Relaxed structures: bilayer GeBi2Se4

The layers stand free in vacuum.

One layer alone (2 Bi, 1 Ge and 4 Se atoms), relaxed in r2SCAN+rVV10:
7
Lattice="4.0851 0 0 -2.0426 3.5378 0 0 0 37.8" pbc="T T F"
Se 0 0 20.324
Bi 2.043 1.179 21.9
Se 0 2.359 23.885
Ge 0 0 25.447
Se 2.043 1.179 27.008
Bi 0 2.359 28.993
Se 0 0 30.57
